Relaxed structures: monolayer GeSe on TiSe2

The learned potential PET-MAD placed the sheet on the contact. DFT then relaxed the sheet and the contact's outer planes.

The sheet on a slab of the contact (Ge10Se42Ti16), relaxed in r2SCAN+rVV10:
68
Lattice="3.7683 4.6279 0 -11.3049 9.2557 0 0 0 29.1211" pbc="T T F"
Se -0.785 1.928 7.061
Se 2.512 3.085 7.061
Se -3.611 4.242 7.061
Se -0.314 5.399 7.061
Se -6.438 6.556 7.061
Se -3.14 7.713 7.061
Se -9.264 8.87 7.061
Se -5.967 10.027 7.061
Ti 1.256 1.543 8.587
Ti -1.57 3.857 8.587
Ti 1.727 5.014 8.587
Ti -4.396 6.17 8.587
Ti -1.099 7.328 8.587
Ti -7.223 8.484 8.587
Ti -3.925 9.641 8.587
Ti -6.752 11.955 8.587
Se 0 0 10.106
Se -2.826 2.314 10.106
Se 0.471 3.471 10.106
Se -5.652 4.628 10.106
Se -2.355 5.785 10.106
Se -8.479 6.942 10.106
Se -5.181 8.099 10.106
Se -8.008 10.413 10.106
Se -3.63 4.187 13.147
Se -0.347 5.344 13.148
Se -6.462 6.512 13.144
Se -3.156 7.667 13.141
Se -0.813 1.867 13.154
Se -9.294 8.813 13.171
Se -5.999 9.976 13.158
Se -8.823 12.28 13.165
Ti -4.436 6.097 14.642
Ti -1.625 3.768 14.664
Ti 1.67 4.918 14.658
Ti -1.135 7.239 14.668
Ti -7.265 8.4 14.681
Ti -3.965 9.56 14.653
Ti -10.108 10.713 14.682
Ti -6.79 11.865 14.68
Se 0.395 3.373 16.197
Se 3.688 4.532 16.201
Se -2.411 5.698 16.196
Se 0.88 6.84 16.198
Se -5.216 7.999 16.186
Se -1.933 9.175 16.174
Se -8.068 10.31 16.205
Se -4.763 11.471 16.201
Ge -0.525 0.917 19.373
Ge -4.348 5.494 19.376
Ge -0.535 5.503 19.35
Ge -4.309 10.12 19.419
Se -2.437 3.783 19.515
Se -9.939 8.442 19.536
Ge -8.068 10.201 19.494
Se 1.382 3.791 19.563
Se -6.224 8.429 19.584
Se -2.452 8.356 19.565
Se -0.538 6.099 21.827
Se -0.526 1.523 21.859
Se -4.336 6.075 21.858
Se -4.32 10.744 21.888
Ge -2.437 3.222 21.979
Ge 1.345 3.262 22.038
Ge -6.196 7.824 22.04
Ge -2.444 7.795 22.018
Se -8.065 10.792 21.978
Ge -6.17 12.51 22.011
